Relaxed structures: Fm-3m ZrN(100) on Pm-3m ZrRu(100)

1 cell of ZrN(100) on 1 of ZrRu(100), with [01-1] along [010]; the film is strained by +0.5% and +0.5% in the plane and +0.1% along its normal. The learned potential PET-MAD placed the film on the substrate, for up to three pairs of terminations. DFT then relaxed up to 6 Å on each side of the interface, with the rest of the substrate held and the rest of the film rigid, and the same atoms of each slab alone.

The interface (6 N, 4 Ru and 10 Zr atoms), relaxed in r2SCAN+rVV10:
20
Lattice="3.2541 0 0 0 3.2541 0 0 0 38.4" pbc="T T F"
Zr 0 0.003 6.802
Ru 1.626 1.625 8.355
Zr 0.004 0.003 10.047
Ru 1.627 1.627 11.668
Zr 3.253 0 13.284
Ru 1.626 1.628 14.889
Zr 3.253 0.001 16.537
Ru 1.625 1.629 18.047
Zr 3.252 0.003 19.934
N 1.625 1.63 20.152
N 3.252 0.003 22.255
Zr 1.625 1.63 22.364
Zr 3.252 0.003 24.616
N 1.625 1.63 24.616
N 3.252 0.003 26.908
Zr 1.625 1.63 26.908
Zr 3.251 0.002 29.181
N 1.627 1.629 29.214
Zr 1.626 1.63 31.361
N 0.002 0.004 31.56

The slab of Pm-3m ZrRu(100) alone (4 Ru and 4 Zr atoms), relaxed in r2SCAN+rVV10:
8
Lattice="3.2541 0 0 0 3.2541 0 0 0 25.6" pbc="T T F"
Zr 0 0.003 7.269
Ru 1.626 1.625 8.822
Zr 0.004 0.003 10.514
Ru 1.627 1.627 12.135
Zr 3.253 0 13.768
Ru 1.626 1.627 15.327
Zr 3.253 0 17.035
Ru 1.626 1.628 18.351

The strained slab of Fm-3m ZrN(100) alone (6 N and 6 Zr atoms), relaxed in r2SCAN+rVV10:
12
Lattice="3.2541 0 0 0 3.2541 0 0 0 25.6" pbc="T T F"
N 1.623 1.632 7.061
Zr 3.249 0.005 7.221
N 3.25 0.005 9.348
Zr 1.623 1.632 9.424
Zr 3.249 0.005 11.654
N 1.622 1.632 11.654
N 3.249 0.005 13.946
Zr 1.622 1.632 13.946
Zr 3.249 0.004 16.218
N 1.624 1.632 16.251
Zr 1.624 1.633 18.399
N 0 0.006 18.598

The interface (6 N, 4 Ru and 10 Zr atoms), relaxed in r2SCAN+rVV10:
20
Lattice="3.2541 0 0 0 3.2541 0 0 0 38.4" pbc="T T F"
Ru 1.625 1.621 6.774
Zr 3.253 3.247 8.027
Ru 1.626 1.624 9.76
Zr 0 0 11.318
Ru 1.627 1.625 12.979
Zr 0.001 3.25 14.567
Ru 1.628 1.621 16.209
Zr 0.001 3.247 17.794
Zr 1.629 1.619 20.022
N 0.001 3.246 20.05
N 1.629 1.618 22.302
Zr 0.001 3.245 22.259
Zr 1.629 1.618 24.57
N 0.002 3.245 24.57
N 1.629 1.618 26.862
Zr 0.002 3.245 26.862
Zr 1.628 1.617 29.134
N 0.004 3.244 29.167
Zr 0.003 3.245 31.315
N 1.633 1.619 31.514

The slab of Pm-3m ZrRu(100) alone (4 Ru and 4 Zr atoms), relaxed in r2SCAN+rVV10:
8
Lattice="3.2541 0 0 0 3.2541 0 0 0 25.6" pbc="T T F"
Ru 1.625 1.621 7.271
Zr 3.253 3.247 8.524
Ru 1.626 1.624 10.257
Zr 0 0 11.815
Ru 1.628 1.625 13.473
Zr 0.002 3.252 15.056
Ru 1.627 1.625 16.758
Zr 3.248 0.003 18.259
